Relaxed structures: I4/mmm BaO2(110) on R-3m RbSmO2(10-14)

3 cells of BaO2(110) on 2 of RbSmO2(10-14), with [001] along [1-210]; the film is strained by +4.9% and −4.2% in the plane and +0.6% along its normal. The learned potential PET-MAD placed the film on the substrate, for up to three pairs of terminations. DFT then relaxed up to 6 Å on each side of the interface, with the rest of the substrate held and the rest of the film rigid, and the same atoms of each slab alone.

The interface (21 Ba, 70 O, 14 Rb and 14 Sm atoms), relaxed in r2SCAN+rVV10:
119
Lattice="-7.1441 0 0 -3.572 -7.7012 0 0 0 48" pbc="T T F"
Rb -7.135 -2.181 6.638
Rb -3.563 -2.181 6.638
O -8.933 -7.422 6.889
O -5.361 -7.422 6.889
Sm -7.147 -6.059 7.13
Sm -3.575 -6.059 7.13
O -8.93 -4.484 7.234
O -5.358 -4.484 7.234
O -7.144 -5.851 9.286
O -3.572 -5.851 9.286
Sm -8.932 -4.332 9.493
Sm -5.36 -4.332 9.493
Rb -5.354 -0.586 9.507
Rb -1.782 -0.586 9.507
O -7.145 -2.87 9.778
O -3.573 -2.87 9.778
O -8.93 -4.324 11.809
O -5.358 -4.324 11.809
Rb -7.144 -6.627 12.048
Rb -3.572 -6.627 12.048
Sm -7.144 -2.777 12.048
Sm -3.572 -2.777 12.048
O -5.358 -1.229 12.288
O -1.786 -1.229 12.288
O -7.144 -2.668 14.421
O -3.572 -2.668 14.421
Rb -8.93 -4.97 14.661
Rb -5.358 -4.97 14.661
Sm -5.358 -1.12 14.661
Sm -1.786 -1.12 14.661
O -7.144 -7.273 14.9
O -3.572 -7.273 14.9
O -5.358 -1.011 17.034
O -1.786 -1.011 17.034
Sm -7.144 -7.164 17.273
Sm -3.572 -7.164 17.273
Rb -7.144 -3.314 17.273
Rb -3.572 -3.314 17.273
O -8.93 -5.616 17.512
O -5.358 -5.616 17.512
O -7.135 -7.077 19.646
O -3.579 -7.077 19.646
Rb -1.784 -1.661 19.833
Sm -8.929 -5.572 19.887
Sm -5.357 -5.541 19.905
Rb -5.357 -1.668 19.906
O -7.171 -3.989 20.13
O -3.542 -3.989 20.13
O -8.928 -5.489 22.243
O -5.356 -5.37 22.214
Sm -7.188 -3.828 22.392
Sm -3.525 -3.828 22.391
Rb -7.121 -7.684 22.566
Rb -3.592 -7.68 22.566
O -5.356 -2.501 22.614
O -1.784 -2.28 22.559
O -8.174 -3.979 25.062
O -2.527 -3.979 25.066
Ba -8.924 -6.497 25.32
O -6.096 -6.544 25.311
O -4.604 -6.543 25.309
Ba -5.352 -3.921 25.323
Ba -1.779 -1.439 25.252
O -6.096 -1.334 25.44
O -4.604 -1.334 25.437
Ba -5.349 -6.553 27.938
O -6.095 -3.967 27.941
O -4.604 -3.968 27.94
O -9.667 -6.49 27.966
O -8.176 -6.491 27.963
Ba -8.922 -3.95 27.965
Ba -5.349 -1.377 27.998
O -2.523 -1.421 27.979
O -1.031 -1.422 27.978
Ba -8.92 -6.53 30.668
O -6.099 -6.514 30.67
O -4.599 -6.544 30.67
O -8.171 -3.977 30.67
Ba -5.348 -3.963 30.668
O -2.527 -3.947 30.67
O -6.099 -1.38 30.67
O -4.599 -1.41 30.67
Ba -1.776 -1.396 30.668
O -9.671 -6.514 33.367
O -8.171 -6.544 33.367
Ba -5.348 -6.53 33.365
Ba -8.92 -3.963 33.365
O -4.599 -3.977 33.367
O -6.099 -3.947 33.367
Ba -5.348 -1.396 33.365
O -2.527 -1.38 33.367
O -1.027 -1.41 33.367
Ba -8.92 -6.53 36.062
O -6.099 -6.514 36.064
O -4.599 -6.544 36.064
O -8.171 -3.977 36.064
Ba -5.348 -3.963 36.062
O -2.527 -3.947 36.064
O -6.099 -1.38 36.064
O -4.599 -1.41 36.064
Ba -1.776 -1.396 36.062
O -9.669 -6.53 38.809
O -8.175 -6.529 38.818
Ba -5.35 -6.533 38.763
Ba -8.922 -3.965 38.763
O -6.097 -3.963 38.809
O -4.603 -3.962 38.818
Ba -5.35 -1.399 38.763
O -2.525 -1.396 38.809
O -1.031 -1.395 38.818
Ba -8.924 -6.534 41.447
O -6.094 -6.533 41.402
O -4.604 -6.531 41.412
O -8.175 -3.964 41.412
Ba -5.352 -3.967 41.447
O -2.522 -3.966 41.402
O -6.094 -1.399 41.402
O -4.604 -1.397 41.412
Ba -1.78 -1.399 41.447

The strained slab of I4/mmm BaO2(110) alone (21 Ba and 42 O atoms), relaxed in r2SCAN+rVV10:
63
Lattice="-7.1441 0 0 -3.572 -7.7012 0 0 0 30.24" pbc="T T F"
Ba -8.927 -6.575 7.058
O -6.098 -6.574 7.087
O -4.603 -6.575 7.079
O -8.175 -4.007 7.079
Ba -5.355 -4.008 7.058
O -2.526 -4.008 7.087
O -6.097 -1.44 7.087
O -4.602 -1.44 7.078
Ba -1.785 -1.441 7.058
O -9.666 -6.573 9.7
O -8.175 -6.575 9.694
Ba -5.346 -6.574 9.717
Ba -8.918 -4.007 9.717
O -6.095 -4.006 9.701
O -4.604 -4.007 9.694
Ba -5.347 -1.44 9.717
O -2.522 -1.439 9.7
O -1.031 -1.44 9.694
Ba -8.919 -6.573 12.422
O -6.098 -6.558 12.424
O -4.598 -6.587 12.424
O -8.17 -4.02 12.424
Ba -5.347 -4.006 12.422
O -2.526 -3.991 12.424
O -4.598 -1.453 12.424
O -6.098 -1.424 12.424
Ba -1.775 -1.439 12.422
O -9.67 -6.558 15.121
O -8.17 -6.587 15.121
Ba -5.347 -6.573 15.119
Ba -8.919 -4.006 15.119
O -6.098 -3.991 15.121
O -4.598 -4.02 15.121
O -1.026 -1.453 15.121
Ba -5.347 -1.439 15.119
O -2.526 -1.424 15.121
Ba -8.919 -6.573 17.816
O -6.098 -6.558 17.818
O -4.598 -6.587 17.818
O -8.17 -4.02 17.818
Ba -5.347 -4.006 17.816
O -2.526 -3.991 17.818
O -4.598 -1.453 17.818
O -6.098 -1.424 17.818
Ba -1.775 -1.439 17.816
Ba -5.35 -6.576 20.517
Ba -8.922 -4.009 20.517
Ba -5.35 -1.442 20.517
O -9.668 -6.573 20.563
O -8.174 -6.573 20.572
O -6.096 -4.006 20.563
O -4.602 -4.006 20.572
O -2.524 -1.439 20.563
O -1.03 -1.438 20.572
Ba -8.924 -6.577 23.201
O -6.093 -6.576 23.156
O -4.603 -6.574 23.166
O -8.175 -4.007 23.166
Ba -5.352 -4.01 23.201
O -2.521 -4.009 23.156
O -6.093 -1.442 23.156
O -4.603 -1.44 23.166
Ba -1.78 -1.443 23.201
